Relaxed crystal structures

MnScO3 (R3), relaxed in r2SCAN:
{"group": "R3", "cell": {"a": 5.192, "c": 13.913}, "sites": [["Sc", "3a", 0, 0, 0], ["Sc", "3a", 0, 0, 0.4944], ["Mn", "3a", 0, 0, 0.2094], ["Mn", "3a", 0, 0, 0.7003], ["O", "9b", 0.3835, 0.0379, 0.9427], ["O", "9b", -0.0059, -0.3723, 0.4377]]}

MnVO3 (P1), relaxed in r2SCAN:
{"group": "P1", "cell": {"a": 5.134, "b": 5.03, "c": 5.445, "alpha": 118.27, "beta": 117.45, "gamma": 58.62}, "sites": [["Mn", "1a", 0.7528, 0.2472, 0], ["Mn", "1a", 0.2311, 0.7568, 0.5079], ["V", "1a", 0.9452, 0.4729, 0.6166], ["V", "1a", 0.4433, 0.9692, 0.1194], ["O", "1a", 0.0658, 0.1658, 0.8138], ["O", "1a", 0.1614, 0.0636, 0.3321], ["O", "1a", 0.3308, 0.5684, 0.8135], ["O", "1a", 0.5317, 0.3502, 0.3217], ["O", "1a", 0.8176, 0.674, 0.3196], ["O", "1a", 0.6956, 0.8255, 0.835]]}
